Relaxed structures from a DFT study of the reaction O-H* + HfCl4 → O-HfCl3* + HCl (first ligand exchange) on β-Si3N4(0001) with 6.0 OH and 6.0 NH per nm²

They can include metastable forms and reference structures, such as a clean host or a free molecule. Learned potentials proposed many of the starting structures, and made any amorphous part.

A slab (Cl3H35HfN60O9Si45), relaxed in r2SCAN+rVV10 with the first 60 atoms held:
153
Lattice="13.1581 0 0 -6.5791 11.3953 0 0 0 27.5" pbc="T T F"
H 10.907 0.976 6
H 6.859 1.361 6
H 1.971 1.461 6
H 4.328 4.775 6
H 0.28 5.159 6
H 8.55 5.26 6
H -2.251 8.573 6
H 6.859 8.958 6
H 1.971 9.058 6
H 4.546 1.866 6.36
H -0.657 2.727 6.36
H 9.269 3.005 6.359
H -2.033 5.664 6.36
H 5.922 6.525 6.36
H 2.689 6.803 6.359
H 4.546 9.463 6.36
H -0.657 10.323 6.36
H -3.89 10.602 6.359
N 8.772 0 7.197
Si 10.487 0.212 7.197
Si 7.731 1.379 7.197
Si 1.52 2.207 7.197
N -0.203 2.392 7.197
N 4.609 2.426 7.197
N 8.752 2.779 7.197
N 2.193 3.798 7.197
Si 3.908 4.011 7.197
Si 1.152 5.177 7.197
Si 8.099 6.006 7.197
N -1.97 6.225 7.197
N 6.376 6.191 7.197
N 2.173 6.577 7.197
N -4.386 7.597 7.197
Si -2.672 7.809 7.197
Si 7.731 8.975 7.197
Si 1.52 9.804 7.197
N -0.203 9.989 7.197
N 4.609 10.023 7.197
N -4.406 10.375 7.197
N 4.386 0 8.649
N 10.985 1.02 8.649
N 1.97 1.372 8.649
N 6.783 1.406 8.649
Si 5.059 1.591 8.649
Si -1.152 2.42 8.649
Si 9.251 3.586 8.649
N -2.193 3.799 8.649
N 4.406 4.818 8.649
N 0.203 5.205 8.649
N 8.549 5.171 8.649
Si -1.52 5.389 8.649
Si 5.427 6.218 8.649
Si 2.672 7.384 8.649
N 4.386 7.597 8.649
N -2.173 8.617 8.649
N 1.97 8.969 8.649
N 6.782 9.003 8.649
Si 5.059 9.188 8.649
Si -1.152 10.017 8.649
Si -3.908 11.183 8.649
Si 10.495 0.197 10.098
Si 7.74 1.386 10.099
Si 1.509 2.21 10.099
N -0.218 2.393 10.1
N 4.614 2.414 10.102
N 8.764 2.788 10.1
N 2.19 3.8 10.113
Si 3.909 4.003 10.095
Si 1.16 5.192 10.097
Si 8.083 6.008 10.097
N -1.969 6.204 10.098
N 6.358 6.195 10.098
N 2.183 6.594 10.1
N -4.385 7.596 10.116
Si -2.665 7.794 10.098
Si 7.742 8.987 10.098
Si 1.505 9.805 10.097
N -0.219 9.992 10.098
N 4.617 10.006 10.101
N -4.396 10.392 10.1
N 2.196 11.394 10.121
N 10.998 0.994 11.55
N 4.384 4.824 11.534
N 0.217 5.234 11.546
N 8.519 5.169 11.547
N -2.159 8.584 11.549
N 1.945 8.976 11.549
N 6.802 9.01 11.547
N 1.96 1.384 11.556
N 6.801 1.408 11.557
Si 5.074 1.59 11.565
Si -1.16 2.403 11.563
Si 9.245 3.604 11.56
Si -1.504 5.386 11.562
Si 5.41 6.209 11.559
Si 2.668 7.406 11.563
Si 5.088 9.186 11.565
Si -1.168 9.998 11.559
Si -3.911 11.198 11.57
N -2.191 3.794 11.663
N 4.387 7.604 11.664
N -2.189 11.392 11.651
N 4.588 2.484 12.931
N -4.41 10.318 12.944
Si 10.482 0.218 13.015
Si 7.74 1.354 13.002
Si 1.551 2.234 13.003
N -0.157 2.421 12.969
N 8.763 2.728 12.97
Si 3.896 4.03 13.003
Si 1.149 5.172 13.011
Si 8.109 6.009 13.014
N -2.016 6.237 12.967
N 6.406 6.208 12.966
N 2.173 6.549 12.976
Si -2.694 7.817 13.017
Si 7.737 8.952 13.014
Si 1.538 9.812 13.014
N -0.165 10.012 12.963
N 4.582 10.046 12.969
N 2.194 3.819 13.121
N 8.769 7.584 13.138
N 2.204 11.393 13.154
H 9.547 2.628 13.615
H -0.46 3.149 13.617
H -2.486 5.617 13.627
H 2.944 6.447 13.636
H 6.098 6.915 13.634
H -0.509 10.697 13.632
H 4.154 9.422 13.651
H -3.747 10.385 13.709
H 4.856 2.051 13.808
H 11.846 1.401 14.248
H 8.437 4.221 14.224
H -0.566 5.746 14.245
O 10.927 1.097 14.32
O 6.713 1.345 14.293
O 4.343 4.873 14.328
O 0.17 5.115 14.317
H 5.267 5.164 14.275
O 8.629 5.169 14.315
H 1.864 8.044 14.26
O -2.232 8.653 14.336
O 6.774 8.888 14.332
H -1.315 8.96 14.283
O 2.049 8.995 14.332
O 1.983 1.43 14.362
H 6.109 9.59 14.353
H 7.093 1.041 15.122
Hf 2.28 1.119 16.198
Cl -2.276 11.367 16.323
Cl -6.107 11.305 16.991
Cl 2.431 3.168 17.245

A slab (Cl3H35HfN60O9Si45), relaxed in r2SCAN+rVV10 with the first 60 atoms held:
153
Lattice="13.1581 0 0 -6.5791 11.3953 0 0 0 27.5" pbc="T T F"
H 10.907 0.976 6
H 6.859 1.361 6
H 1.971 1.461 6
H 4.328 4.775 6
H 0.28 5.159 6
H 8.55 5.26 6
H -2.251 8.573 6
H 6.859 8.958 6
H 1.971 9.058 6
H 4.546 1.866 6.36
H -0.657 2.727 6.36
H 9.269 3.005 6.359
H -2.033 5.664 6.36
H 5.922 6.525 6.36
H 2.689 6.803 6.359
H 4.546 9.463 6.36
H -0.657 10.323 6.36
H -3.89 10.602 6.359
N 8.772 0 7.197
Si 10.487 0.212 7.197
Si 7.731 1.379 7.197
Si 1.52 2.207 7.197
N -0.203 2.392 7.197
N 4.609 2.426 7.197
N 8.752 2.779 7.197
N 2.193 3.798 7.197
Si 3.908 4.011 7.197
Si 1.152 5.177 7.197
Si 8.099 6.006 7.197
N -1.97 6.225 7.197
N 6.376 6.191 7.197
N 2.173 6.577 7.197
N -4.386 7.597 7.197
Si -2.672 7.809 7.197
Si 7.731 8.975 7.197
Si 1.52 9.804 7.197
N -0.203 9.989 7.197
N 4.609 10.023 7.197
N -4.406 10.375 7.197
N 4.386 0 8.649
N 10.985 1.02 8.649
N 1.97 1.372 8.649
N 6.783 1.406 8.649
Si 5.059 1.591 8.649
Si -1.152 2.42 8.649
Si 9.251 3.586 8.649
N -2.193 3.799 8.649
N 4.406 4.818 8.649
N 0.203 5.205 8.649
N 8.549 5.171 8.649
Si -1.52 5.389 8.649
Si 5.427 6.218 8.649
Si 2.672 7.384 8.649
N 4.386 7.597 8.649
N -2.173 8.617 8.649
N 1.97 8.969 8.649
N 6.782 9.003 8.649
Si 5.059 9.188 8.649
Si -1.152 10.017 8.649
Si -3.908 11.183 8.649
N 8.771 -0.001 10.116
Si 10.491 0.197 10.097
Si 7.741 1.389 10.096
Si 1.507 2.211 10.097
N -0.219 2.393 10.102
N 4.612 2.41 10.098
N 8.766 2.789 10.098
N 2.192 3.801 10.118
Si 3.913 3.999 10.096
Si 1.16 5.192 10.097
Si 8.085 6.008 10.098
N -1.968 6.205 10.098
N 6.358 6.195 10.099
N 2.187 6.591 10.101
N -4.385 7.596 10.116
Si -2.665 7.795 10.099
Si 7.74 8.985 10.099
Si 1.502 9.806 10.098
N -0.223 9.996 10.102
N 4.615 10.005 10.101
N -4.398 10.392 10.1
N 10.99 0.995 11.547
N 6.798 1.428 11.546
N 4.415 4.798 11.545
N 0.217 5.23 11.547
N 8.52 5.17 11.547
N -2.162 8.589 11.55
N 1.941 8.975 11.549
N 6.798 9.008 11.546
N 1.955 1.384 11.555
Si 5.079 1.586 11.557
Si -1.168 2.4 11.563
Si 9.243 3.602 11.562
Si -1.505 5.385 11.563
Si 5.416 6.208 11.563
Si 2.665 7.408 11.565
Si 5.082 9.187 11.567
Si -1.169 10.001 11.568
Si -3.919 11.196 11.57
N 4.383 0.002 11.666
N 10.966 3.795 11.663
N 4.385 7.599 11.666
N -4.421 10.321 12.946
Si 10.464 0.221 13.013
Si 7.728 1.357 13.013
Si 1.532 2.235 12.996
N -0.168 2.412 12.973
N 4.569 2.454 12.958
N 8.754 2.732 12.967
Si 3.888 4.03 13.008
Si 1.146 5.17 13.012
Si 8.114 6.009 13.016
N -2.015 6.24 12.967
N 6.409 6.208 12.972
N 2.172 6.542 12.972
Si -2.693 7.82 13.019
Si 7.733 8.95 13.014
Si 1.533 9.814 13.018
N -0.17 10.014 12.971
N 4.576 10.051 12.968
N 8.767 0 13.135
N 2.19 3.814 13.123
N 8.77 7.586 13.136
H 4.163 1.817 13.638
H 9.523 2.638 13.63
H -0.483 3.124 13.631
H -2.48 5.621 13.63
H 2.936 6.454 13.641
H 6.107 6.922 13.635
H -0.487 10.706 13.649
H 4.152 9.431 13.656
H -3.76 10.386 13.716
O 10.889 1.1 14.323
O 6.756 1.32 14.324
H 11.824 1.349 14.32
O 2.025 1.437 14.342
H 6.06 1.99 14.287
H 8.449 4.23 14.251
O 4.338 4.882 14.324
O 0.172 5.11 14.321
H 5.255 5.194 14.26
O 8.639 5.179 14.32
H -0.56 5.745 14.261
H 1.86 8.047 14.271
O -2.233 8.657 14.336
O 6.771 8.883 14.333
H -1.318 8.97 14.284
O 2.06 8.994 14.326
H 6.107 9.584 14.362
Hf 2.046 1.089 16.208
Cl -2.668 11.149 16.517
Cl 0.028 0.084 16.742
Cl 2.278 3.123 17.268

A slab (Cl3H35HfN60O9Si45), relaxed in r2SCAN+rVV10 with the first 60 atoms held:
153
Lattice="13.1581 0 0 -6.5791 11.3953 0 0 0 27.5" pbc="T T F"
H 10.907 0.976 6
H 6.859 1.361 6
H 1.971 1.461 6
H 4.328 4.775 6
H 0.28 5.159 6
H 8.55 5.26 6
H -2.251 8.573 6
H 6.859 8.958 6
H 1.971 9.058 6
H 4.546 1.866 6.36
H -0.657 2.727 6.36
H 9.268 3.005 6.359
H -2.033 5.664 6.36
H 5.922 6.525 6.36
H 2.69 6.803 6.359
H 4.546 9.463 6.36
H -0.657 10.323 6.36
H -3.89 10.602 6.359
N 8.772 0 7.197
Si 10.487 0.212 7.197
Si 7.731 1.378 7.197
Si 1.52 2.207 7.197
N -0.203 2.392 7.197
N 4.609 2.426 7.197
N 8.752 2.779 7.197
N 2.193 3.798 7.197
Si 3.908 4.011 7.197
Si 1.152 5.177 7.197
Si 8.099 6.006 7.197
N -1.97 6.225 7.197
N 6.376 6.19 7.197
N 2.173 6.577 7.197
N -4.386 7.597 7.197
Si -2.672 7.809 7.197
Si 7.731 8.975 7.197
Si 1.52 9.804 7.197
N -0.203 9.989 7.197
N 4.609 10.023 7.197
N -4.406 10.375 7.197
N 4.386 0 8.649
N 10.985 1.02 8.649
N 1.97 1.372 8.649
N 6.782 1.406 8.649
Si 5.059 1.591 8.649
Si -1.152 2.42 8.649
Si 9.251 3.586 8.649
N -2.193 3.798 8.649
N 4.406 4.818 8.649
N 0.203 5.205 8.649
N 8.549 5.171 8.649
Si -1.52 5.39 8.649
Si 5.427 6.218 8.649
Si 2.672 7.384 8.649
N 4.386 7.597 8.649
N -2.173 8.617 8.649
N 1.97 8.969 8.649
N 6.782 9.003 8.649
Si 5.059 9.188 8.649
Si -1.152 10.017 8.649
Si -3.908 11.183 8.649
N 8.772 0 10.118
Si 10.492 0.198 10.098
Si 7.741 1.39 10.098
Si 1.508 2.212 10.096
N -0.219 2.394 10.103
N 4.613 2.411 10.099
N 8.767 2.79 10.1
N 2.192 3.801 10.118
Si 3.913 3.999 10.096
Si 1.159 5.191 10.098
Si 8.085 6.008 10.099
N -1.967 6.206 10.099
N 6.358 6.194 10.099
N 2.185 6.591 10.1
N -4.385 7.596 10.118
Si -2.665 7.796 10.1
Si 7.739 8.985 10.098
Si 1.502 9.807 10.098
N -0.223 9.996 10.102
N 4.613 10.006 10.1
N -4.398 10.39 10.1
N 6.799 1.426 11.548
N 4.413 4.8 11.543
N 0.216 5.228 11.548
N 8.521 5.171 11.549
N 1.941 8.974 11.549
N 6.794 9.002 11.541
N 10.994 0.994 11.55
N 1.96 1.385 11.551
Si 5.079 1.588 11.56
Si -1.164 2.402 11.566
Si 9.244 3.603 11.564
Si -1.506 5.388 11.566
Si 5.416 6.208 11.562
Si 2.663 7.406 11.564
N -2.164 8.591 11.551
Si 5.079 9.183 11.563
Si -1.17 10.002 11.568
Si -3.918 11.194 11.569
N 4.383 0.004 11.668
N -2.191 3.796 11.668
N 4.383 7.597 11.665
N -4.434 10.32 12.937
Si 10.467 0.221 13.016
Si 7.729 1.357 13.015
Si 1.539 2.226 12.995
N -0.162 2.41 12.975
N 4.575 2.462 12.958
N 8.754 2.732 12.97
Si 3.89 4.033 13.008
Si 1.146 5.167 13.012
Si 8.115 6.01 13.018
N -2.016 6.246 12.968
N 6.409 6.209 12.971
N 2.172 6.539 12.971
Si -2.696 7.828 13.023
Si 7.725 8.949 13.012
Si 1.534 9.814 13.015
N -0.168 10.015 12.969
N 4.569 10.044 12.967
N 8.77 -0.001 13.137
N 2.191 3.809 13.133
N 8.766 7.589 13.143
H 9.521 2.642 13.636
H -0.471 3.121 13.639
H -2.477 5.627 13.634
H 2.94 6.449 13.636
H 6.11 6.928 13.63
H 4.114 9.422 13.636
H -0.484 10.709 13.646
H 4.183 1.834 13.653
H -3.834 10.435 13.746
O 10.9 1.09 14.328
O 6.761 1.311 14.33
O 2.045 1.406 14.328
H 11.821 1.388 14.305
H 6.084 2.002 14.328
H 8.446 4.231 14.252
O 4.333 4.9 14.317
O 0.175 5.109 14.324
H 5.251 5.209 14.256
O 8.638 5.18 14.322
H -0.555 5.747 14.272
H 1.864 8.044 14.263
O -2.228 8.667 14.337
O 6.74 8.891 14.314
H -1.308 8.964 14.279
O 2.061 8.992 14.323
H 6.033 9.552 14.263
Hf 2.053 1.263 16.223
Cl -4.247 10.417 16.692
Cl 0.015 2.094 16.941
Cl 3.891 2.477 16.932

A slab (Cl3H35HfN60O9Si45), relaxed in r2SCAN+rVV10 with the first 60 atoms held:
153
Lattice="13.1581 0 0 -6.5791 11.3953 0 0 0 27.5" pbc="T T F"
H 10.907 0.976 6
H 6.859 1.361 6
H 1.971 1.461 6
H 4.328 4.775 6
H 0.28 5.159 6
H 8.55 5.26 6
H -2.251 8.573 6
H 6.859 8.958 6
H 1.971 9.058 6
H 4.546 1.866 6.36
H -0.657 2.727 6.36
H 9.269 3.005 6.359
H -2.033 5.664 6.36
H 5.922 6.525 6.36
H 2.689 6.803 6.359
H 4.546 9.463 6.36
H -0.657 10.323 6.36
H -3.89 10.602 6.359
N 8.772 0 7.197
Si 10.487 0.212 7.197
Si 7.731 1.379 7.197
Si 1.52 2.207 7.197
N -0.203 2.392 7.197
N 4.609 2.426 7.197
N 8.752 2.779 7.197
N 2.193 3.798 7.197
Si 3.908 4.011 7.197
Si 1.152 5.177 7.197
Si 8.099 6.006 7.197
N -1.97 6.225 7.197
N 6.376 6.191 7.197
N 2.173 6.577 7.197
N -4.386 7.597 7.197
Si -2.672 7.809 7.197
Si 7.731 8.975 7.197
Si 1.52 9.804 7.197
N -0.203 9.989 7.197
N 4.609 10.023 7.197
N -4.406 10.375 7.197
N 4.386 0 8.649
N 10.985 1.02 8.649
N 1.97 1.372 8.649
N 6.783 1.406 8.649
Si 5.059 1.591 8.649
Si -1.152 2.42 8.649
Si 9.251 3.586 8.649
N -2.193 3.799 8.649
N 4.406 4.818 8.649
N 0.203 5.205 8.649
N 8.549 5.171 8.649
Si -1.52 5.389 8.649
Si 5.427 6.218 8.649
Si 2.672 7.384 8.649
N 4.386 7.597 8.649
N -2.173 8.617 8.649
N 1.97 8.969 8.649
N 6.782 9.003 8.649
Si 5.059 9.188 8.649
Si -1.152 10.017 8.649
Si -3.908 11.183 8.649
Si 10.493 0.199 10.101
Si 7.742 1.384 10.099
Si 1.503 2.216 10.093
N -0.221 2.396 10.099
N 4.62 2.409 10.102
N 8.762 2.793 10.098
N 2.197 3.799 10.111
Si 3.916 3.993 10.098
Si 1.163 5.186 10.098
Si 8.086 6.003 10.1
N -1.96 6.219 10.101
N 6.361 6.188 10.104
N 2.186 6.587 10.101
N 8.767 7.597 10.138
Si -2.67 7.802 10.097
Si 7.74 8.986 10.084
Si 1.51 9.804 10.101
N -0.221 9.979 10.104
N 4.617 10.004 10.1
N -4.405 10.391 10.091
N 2.197 11.392 10.109
N 1.953 1.387 11.54
N 6.801 1.378 11.541
N 8.562 5.188 11.548
N -2.232 8.64 11.542
N 1.973 8.976 11.543
N 6.784 8.998 11.53
Si -3.903 11.22 11.534
N 10.996 0.992 11.55
Si 5.095 1.584 11.566
Si -1.168 2.402 11.564
Si 9.253 3.588 11.57
N 4.414 4.79 11.551
N 0.222 5.201 11.552
Si -1.499 5.394 11.565
Si 5.418 6.19 11.57
Si 2.663 7.4 11.567
Si 5.055 9.18 11.567
Si -1.161 10.006 11.571
N 4.387 0.005 11.657
N -2.184 3.803 11.658
N 4.39 7.583 11.676
N 8.726 2.701 12.914
N -1.969 6.312 12.926
Si 7.726 8.987 12.943
N -4.422 10.35 12.917
Si 10.467 0.223 13.027
Si 7.731 1.329 13.019
Si 1.545 2.212 13.01
N -0.16 2.398 12.967
N 4.594 2.451 12.968
Si 3.901 4.012 13.016
Si 1.157 5.147 13
Si 8.127 5.961 13.017
N 6.43 6.176 12.971
N 2.171 6.523 12.969
Si -2.658 7.848 13.007
Si 1.532 9.79 13.025
N -0.165 9.922 12.95
N 4.608 10.051 12.973
N 2.203 3.793 13.128
N 2.196 11.366 13.134
N 8.742 7.594 13.246
H -0.487 3.099 13.63
H 2.932 6.464 13.643
H -3.692 10.347 13.625
H 4.19 1.827 13.664
H 6.088 6.803 13.697
H 4.215 9.436 13.684
H 9.166 2.993 13.779
H -1.853 5.817 13.804
H -0.62 10.199 13.814
O 10.947 1.045 14.349
O 6.793 1.316 14.349
O 2.084 1.447 14.348
H 11.852 1.377 14.252
H 6.114 2.003 14.333
O 4.301 4.875 14.347
O 0.12 5.103 14.282
O 8.744 5.11 14.266
H 1.781 8.056 14.335
O 2.065 8.979 14.337
H 5.236 5.101 14.42
O -2.474 8.631 14.417
O 6.947 8.965 14.395
H 1.816 0.531 14.477
H 6.349 9.695 14.599
H 0.52 4.901 15.133
H 8.279 5.197 15.113
Hf -4.017 8.094 15.61
Cl 7.244 6.711 16.33
Cl -4.281 10.161 16.66
Cl -2.58 6.844 16.952
